Relaxed crystal structures

W2Ir3Zn (P-6m2), relaxed in r2SCAN:
{"group": "P-6m2", "cell": {"a": 2.777, "c": 13.138}, "sites": [["Zn", "1a", 0, 0, 0], ["Ir", "2h", "1/3", "2/3", 0.1659], ["W", "2g", 0, 0, 0.3292], ["Ir", "1d", "1/3", "2/3", 0.5]]}

Re3Ir4Cu (P-6m2), relaxed in r2SCAN:
{"group": "P-6m2", "cell": {"a": 2.74, "c": 17.334}, "sites": [["Cu", "1a", 0, 0, 0], ["Ir", "2h", "1/3", "2/3", 0.1241], ["Re", "2g", 0, 0, 0.2468], ["Ir", "2h", "1/3", "2/3", 0.3729], ["Re", "1b", 0, 0, 0.5]]}

LiReIr4Zn2 (P-6m2), relaxed in r2SCAN:
{"group": "P-6m2", "cell": {"a": 2.737, "c": 17.153}, "sites": [["Li", "1a", 0, 0, 0], ["Ir", "2h", "1/3", "2/3", 0.1257], ["Zn", "2g", 0, 0, 0.248], ["Ir", "2h", "1/3", "2/3", 0.3756], ["Re", "1b", 0, 0, 0.5]]}

LiReIr4Zn2 (P-6m2), no spin, relaxed in r2SCAN:
{"group": "P-6m2", "cell": {"a": 2.737, "c": 17.162}, "sites": [["Li", "1a", 0, 0, 0], ["Ir", "2h", "1/3", "2/3", 0.1257], ["Zn", "2g", 0, 0, 0.248], ["Ir", "2h", "1/3", "2/3", 0.3757], ["Re", "1f", "2/3", "1/3", 0.5]]}

LiIr4Pt2Cu (P3m1), relaxed in r2SCAN:
{"group": "P3m1", "cell": {"a": 2.716, "c": 17.482}, "sites": [["Li", "1a", 0, 0, 0], ["Pt", "1b", "1/3", "2/3", 0.1228], ["Cu", "1c", "2/3", "1/3", 0.2457], ["Ir", "1a", 0, 0, 0.3663], ["Ir", "1b", "1/3", "2/3", 0.492], ["Ir", "1c", "2/3", "1/3", 0.6188], ["Ir", "1a", 0, 0, 0.7433], ["Pt", "1b", "1/3", "2/3", 0.8775]]}

Ir3CuZn2Al2 (P4/mmm), relaxed in r2SCAN:
{"group": "P4/mmm", "cell": {"a": 3.003, "c": 11.682}, "sites": [["Cu", "1a", 0, 0, 0], ["Zn", "2h", 0.5, 0.5, 0.1166], ["Ir", "2g", 0, 0, 0.2465], ["Al", "2h", 0.5, 0.5, 0.37], ["Ir", "1b", 0, 0, 0.5]]}

Ir3AgZn2Al2 (P4/mmm), no spin, relaxed in r2SCAN:
{"group": "P4/mmm", "cell": {"a": 2.957, "c": 12.808}, "sites": [["Ag", "1a", 0, 0, 0], ["Zn", "2h", 0.5, 0.5, 0.14], ["Ir", "2g", 0, 0, 0.265], ["Al", "2h", 0.5, 0.5, 0.3788], ["Ir", "1b", 0, 0, 0.5]]}

Ir3AgZn2Al2 (P4/mmm), relaxed in r2SCAN:
{"group": "P4/mmm", "cell": {"a": 2.957, "c": 12.809}, "sites": [["Ag", "1a", 0, 0, 0], ["Zn", "2h", 0.5, 0.5, 0.14], ["Ir", "2g", 0, 0, 0.265], ["Al", "2h", 0.5, 0.5, 0.3788], ["Ir", "1b", 0, 0, 0.5]]}

Sc2Ir3AgCd2 (P4/mmm), relaxed in r2SCAN:
{"group": "P4/mmm", "cell": {"a": 3.208, "c": 13.284}, "sites": [["Ag", "1a", 0, 0, 0], ["Cd", "2h", 0.5, 0.5, 0.1358], ["Ir", "2g", 0, 0, 0.2648], ["Sc", "2h", 0.5, 0.5, 0.3779], ["Ir", "1b", 0, 0, 0.5]]}

Sc2Ir3AuZn2 (P4/mmm), relaxed in PBEsol:
{"group": "P4/mmm", "cell": {"a": 3.174, "c": 12.09}, "sites": [["Au", "1a", 0, 0, 0], ["Zn", "2h", 0.5, 0.5, 0.1261], ["Ir", "2g", 0, 0, 0.2389], ["Sc", "2h", 0.5, 0.5, 0.3673], ["Ir", "1b", 0, 0, 0.5]]}

Sc2Ir3AuZn2 (P4/mmm), no spin, relaxed in r2SCAN:
{"group": "P4/mmm", "cell": {"a": 3.191, "c": 12.195}, "sites": [["Au", "1a", 0, 0, 0], ["Zn", "2h", 0.5, 0.5, 0.1266], ["Ir", "2g", 0, 0, 0.2382], ["Sc", "2h", 0.5, 0.5, 0.3672], ["Ir", "1b", 0, 0, 0.5]]}

LiReIr4Zn2 (P-6m2), relaxed in PBE:
{"group": "P-6m2", "cell": {"a": 2.756, "c": 17.33}, "sites": [["Li", "1a", 0, 0, 0], ["Ir", "2h", "1/3", "2/3", 0.1255], ["Zn", "2g", 0, 0, 0.2483], ["Ir", "2h", "1/3", "2/3", 0.3763], ["Re", "1b", 0, 0, 0.5]]}

LiIr3CuZn (P-6), relaxed in PBE:
{"group": "P-6", "cell": {"a": 4.688, "c": 4.311}, "sites": [["Li", "1a", 0, 0, 0], ["Cu", "1c", "1/3", "2/3", 0], ["Zn", "1e", "2/3", "1/3", 0], ["Ir", "3k", 0.3304, -0.0026, 0.5]]}

LiRuIr2Zn2 (Amm2), no spin, relaxed in r2SCAN:
{"group": "Amm2", "cell": {"a": 4.213, "b": 8.157, "c": 4.699}, "sites": [["Li", "2a", 0, 0, 0], ["Zn", "4d", 0, 0.3349, 0.0035], ["Ru", "2b", 0.5, 0, 0.338], ["Ir", "4e", 0.5, 0.3348, 0.3429]]}

RuIr (R-3m), relaxed in r2SCAN:
{"group": "R-3m", "cell": {"a": 2.712, "c": 52.212}, "sites": [["Ir", "6c", 0, 0, 0.3545], ["Ir", "6c", 0, 0, 0.0643], ["Ru", "6c", 0, 0, 0.2275], ["Ru", "6c", 0, 0, 0.1463]]}
